Relaxed surfaces of TaWB2 (Amm2)

Miller indices refer to the conventional cell with roughly a = 3.1 Å, b = 3.2 Å, c = 8.6 Å. A slab's termination, or an adsorbate's site, needn't be the most stable one. Unless it was free, the lattice is the bulk crystal's, which may come from another functional.

A (001) slab (4 B, 2 Ta and 2 W atoms), relaxed in r2SCAN with the first 4 atoms held:
8
Lattice="3.122 0 0 0 3.2266 0 0 0 22.4073" pbc="T T F"
B 0 0 6.394
W 1.561 1.613 6.9
Ta 0 0 8.699
B 1.561 1.613 9.436
B 0 1.613 10.542
W 1.561 0 11.181
Ta 0 1.613 13.053
B 1.561 0 13.472

A (001) slab (4 B, 2 Ta and 2 W atoms), relaxed in r2SCAN with the first 4 atoms held:
8
Lattice="3.122 0 0 0 3.2266 0 0 0 22.4073" pbc="T T F"
B 1.561 0 6.439
Ta 0 1.613 6.87
W 1.561 0 8.727
B 0 1.613 9.436
B 1.561 1.613 10.532
Ta 0 0 11.216
W 1.561 1.613 13.021
B 0 0 13.522

A (001) slab with O added as an adsorbate (16 B, 1 O, 8 Ta and 8 W atoms), relaxed in r2SCAN with the first 16 atoms held:
33
Lattice="0 6.4532 0 -6.244 -3.2266 0 0 0 22.4073" pbc="T T F"
B -3.122 0 6.394
B 0 0 6.394
B -3.122 3.227 6.394
B 0 3.227 6.394
W -4.683 -1.613 6.9
W -4.683 1.613 6.9
W -1.561 1.613 6.9
W -1.561 4.84 6.9
Ta -3.122 0 8.699
Ta 0 0 8.699
Ta -3.122 3.227 8.699
Ta 0 3.227 8.699
B -4.683 -1.613 9.436
B -4.683 1.613 9.436
B -1.561 1.613 9.436
B -1.561 4.84 9.436
B -6.237 1.617 10.53
B -3.13 1.617 10.53
B -0.007 1.611 10.538
B -3.115 4.838 10.538
W -4.683 -0.023 11.171
W -1.567 0.013 11.172
W -4.683 3.246 11.218
W -1.555 3.24 11.173
Ta -3.092 1.595 13.024
Ta -0.03 4.822 13.024
Ta -0.016 1.612 13.08
Ta -3.107 4.839 13.08
B -4.684 0.1 13.39
B -1.549 -0.016 13.472
B -1.574 3.211 13.473
B -4.684 3.149 13.676
O -4.685 -2.164 14.457

A (001) slab with O added as an adsorbate (16 B, 1 O, 8 Ta and 8 W atoms), relaxed in r2SCAN with the first 16 atoms held:
33
Lattice="0 6.4532 0 -6.244 -3.2266 0 0 0 22.4073" pbc="T T F"
B -4.683 0 6.439
B -1.561 0 6.439
B -4.683 3.227 6.439
B -1.561 3.227 6.439
Ta -3.122 -1.613 6.87
Ta -3.122 1.613 6.87
Ta 0 1.613 6.87
Ta 0 4.84 6.87
W -4.683 0 8.727
W -1.561 0 8.727
W -4.683 3.227 8.727
W -1.561 3.227 8.727
B -3.122 -1.613 9.436
B -3.122 1.613 9.436
B 0 1.613 9.436
B 0 4.84 9.436
B -4.69 -1.607 10.535
B -4.678 1.609 10.522
B -1.566 1.609 10.522
B -1.554 4.846 10.535
Ta -6.238 3.215 11.206
Ta -3.122 3.243 11.199
Ta -0.006 3.215 11.206
Ta -3.122 -0.001 11.256
W -4.712 1.661 13.005
W -1.532 1.661 13.005
W -4.692 -1.609 13.053
W -1.552 4.844 13.053
B -6.237 0.054 13.531
B -0.007 0.054 13.531
B -3.122 3.155 13.469
B -3.122 0.128 13.708
O -3.122 -0.971 14.515
